Relaxed structures from a DFT study of these cases:
- Hf in place of one W atom 1.2 Å below the Si-terminated tetragonal WSi2(112) surface
- Hf in place of one W atom 3.1 Å below the Si-terminated tetragonal WSi2(112) surface
- Hf in place of one W atom 5.1 Å below the Si-terminated tetragonal WSi2(112) surface

They can include metastable forms, forms that only their symmetry keeps from distorting, and reference structures, such as a clean host or a free molecule. Many lattices were held, and may come from another functional. Learned potentials proposed many of the starting structures, and made any amorphous part.

A slab (1 Hf, 48 Si and 19 W atoms), relaxed in rev-vdW-DF2 with the first 20 atoms held:
68
Lattice="9.1245 0 0 -4.5622 9.0855 0 0 0 24" pbc="T T F"
Si 2.281 3.577 5.5
Si 6.843 3.577 5.5
Si -2.281 8.12 5.5
Si 2.281 8.12 5.5
Si 0 2.423 6.17
Si 4.562 2.423 6.17
Si 0 6.966 6.17
Si 4.562 6.966 6.17
W 2.281 1.302 6.821
W 6.843 1.302 6.821
W -2.281 5.844 6.821
W 2.281 5.844 6.821
Si 0 0.18 7.473
Si 4.562 0.18 7.473
Si 0 4.723 7.473
Si 4.562 4.723 7.473
Si 2.281 3.569 8.143
Si 6.843 3.569 8.143
Si -2.281 8.111 8.143
Si 2.281 8.111 8.143
W -0.002 2.441 8.812
W 4.564 2.441 8.812
W 0 6.98 8.813
W 4.56 6.98 8.813
Si 2.28 1.303 9.416
Si 6.842 1.297 9.418
Si -2.282 5.842 9.412
Si 2.281 5.845 9.43
Si 0.001 0.156 10.104
Si 4.563 0.155 10.105
Si 0.005 4.703 10.117
Si 4.56 4.703 10.119
W -2.283 8.11 10.745
W 2.282 3.572 10.758
W 6.843 3.572 10.767
W 2.281 8.112 10.769
Si 0.006 2.45 11.462
Si 4.554 2.447 11.463
Si 0.008 6.987 11.468
Si 4.554 6.986 11.468
Si 2.281 1.306 12.089
Si 6.844 1.282 12.082
Si -2.279 5.842 12.082
Si 2.283 5.829 12.145
W -0.002 0.166 12.717
W 4.565 0.165 12.719
W 0.005 4.704 12.745
W 4.56 4.701 12.75
Si 6.843 3.551 13.334
Si -2.276 8.088 13.318
Si 2.283 3.565 13.386
Si 2.277 8.084 13.414
Si 0.003 2.457 14.241
Si 4.578 7 14.241
Si 4.555 2.461 14.252
Si -0.018 7.005 14.257
W 2.28 1.246 14.635
W 6.848 1.267 14.632
W -2.275 5.818 14.617
Hf 2.29 5.795 14.95
Si -0.023 0.175 15.32
Si 4.534 0.19 15.324
Si -0.093 4.694 15.399
Si 4.659 4.699 15.416
Si 6.824 3.479 15.809
Si -2.392 8.016 15.803
Si 2.217 3.333 15.929
Si 2.159 8.224 16.009

A slab (1 Hf, 48 Si and 19 W atoms), relaxed in rev-vdW-DF2 with the first 20 atoms held:
68
Lattice="9.1245 0 0 -4.5622 9.0855 0 0 0 24" pbc="T T F"
Si 2.281 3.577 5.5
Si 6.843 3.577 5.5
Si -2.281 8.12 5.5
Si 2.281 8.12 5.5
Si 0 2.423 6.17
Si 4.562 2.423 6.17
Si 0 6.966 6.17
Si 4.562 6.966 6.17
W 2.281 1.302 6.821
W 6.843 1.302 6.821
W -2.281 5.844 6.821
W 2.281 5.844 6.821
Si 0 0.18 7.473
Si 4.562 0.18 7.473
Si 0 4.723 7.473
Si 4.562 4.723 7.473
Si 2.281 3.569 8.143
Si 6.843 3.569 8.143
Si -2.281 8.111 8.143
Si 2.281 8.111 8.143
W -0.001 2.437 8.809
W 4.564 2.445 8.84
W -0.003 6.984 8.818
W 4.561 6.976 8.821
Si 2.275 1.301 9.42
Si 6.847 1.299 9.415
Si -2.282 5.842 9.416
Si 2.279 5.841 9.417
Si 0.004 0.155 10.106
Si 4.561 0.151 10.116
Si 0 4.691 10.118
Si 4.559 4.703 10.122
W 2.262 3.574 10.785
W 6.862 3.571 10.787
W -2.289 8.113 10.763
W 2.289 8.111 10.765
Si -0.002 2.41 11.434
Si 4.552 2.441 11.481
Si -0.002 6.995 11.456
Si 4.559 6.978 11.46
Si 2.288 1.277 12.102
Si 6.848 1.271 12.099
Si 2.299 5.846 12.104
Si -2.323 5.853 12.105
W 0.008 0.138 12.722
W 4.562 0.164 12.73
W 4.553 4.696 12.75
Hf -0.021 4.707 12.922
Si 6.681 3.516 13.335
Si 2.347 3.525 13.384
Si -2.276 8.088 13.377
Si 2.293 8.085 13.374
Si 0.096 2.319 14.164
Si 4.584 2.441 14.308
Si 4.567 7.007 14.263
Si 0.004 7.083 14.316
W 2.315 1.224 14.686
W 6.846 1.226 14.65
W -2.292 5.834 14.674
W 2.297 5.798 14.672
Si 0.019 0.144 15.361
Si 4.596 0.174 15.377
Si 4.629 4.76 15.408
Si -1.597 3.47 15.635
Si 0.101 5.03 15.745
Si 2.539 3.452 15.875
Si -2.228 8.029 15.929
Si 2.33 8.036 15.917

A slab (1 Hf, 48 Si and 19 W atoms), relaxed in rev-vdW-DF2 with the first 20 atoms held:
68
Lattice="9.1245 0 0 -4.5622 9.0855 0 0 0 24" pbc="T T F"
Si 2.281 3.577 5.5
Si 6.843 3.577 5.5
Si -2.281 8.12 5.5
Si 2.281 8.12 5.5
Si 0 2.423 6.17
Si 4.562 2.423 6.17
Si 0 6.966 6.17
Si 4.562 6.966 6.17
W 2.281 1.302 6.821
W 6.843 1.302 6.821
W -2.281 5.844 6.821
W 2.281 5.844 6.821
Si 0 0.18 7.473
Si 4.562 0.18 7.473
Si 0 4.723 7.473
Si 4.562 4.723 7.473
Si 2.281 3.569 8.143
Si 6.843 3.569 8.143
Si -2.281 8.111 8.143
Si 2.281 8.111 8.143
W 0.005 2.443 8.819
W 4.556 2.444 8.818
W 0.002 6.974 8.836
W 4.56 6.975 8.836
Si 2.281 1.3 9.422
Si 6.842 1.321 9.415
Si -2.282 5.838 9.44
Si 2.282 5.8 9.393
Si 0.047 0.167 10.117
Si 4.52 0.167 10.118
Si 0.003 4.691 10.133
Si 4.563 4.69 10.132
W 2.282 3.554 10.775
W 6.843 3.568 10.785
W -2.28 8.101 10.776
Hf 2.282 8.102 10.8
Si 0 2.435 11.479
Si 4.563 2.435 11.479
Si -0.04 6.957 11.5
Si 4.606 6.957 11.499
Si 2.282 1.279 12.106
Si -2.28 5.819 12.126
Si 6.845 1.322 12.175
Si 2.284 5.801 12.163
W -0.006 0.148 12.747
W 4.571 0.147 12.748
W -0.004 4.678 12.768
W 4.573 4.676 12.769
Si 2.283 3.531 13.378
Si 6.847 3.543 13.399
Si -2.279 8.07 13.375
Si 2.286 8.087 13.46
Si -0.005 2.452 14.297
Si 4.563 2.453 14.29
Si -0.012 6.979 14.31
Si 4.566 6.982 14.317
W 2.285 1.237 14.665
W 6.847 1.262 14.715
W -2.276 5.792 14.688
W 2.286 5.766 14.716
Si -0.018 0.165 15.386
Si 4.54 0.167 15.381
Si -0.016 4.696 15.398
Si 4.548 4.697 15.399
Si 2.183 3.444 15.913
Si 6.734 3.477 15.939
Si -2.417 8.005 15.92
Si 2.133 8 15.932
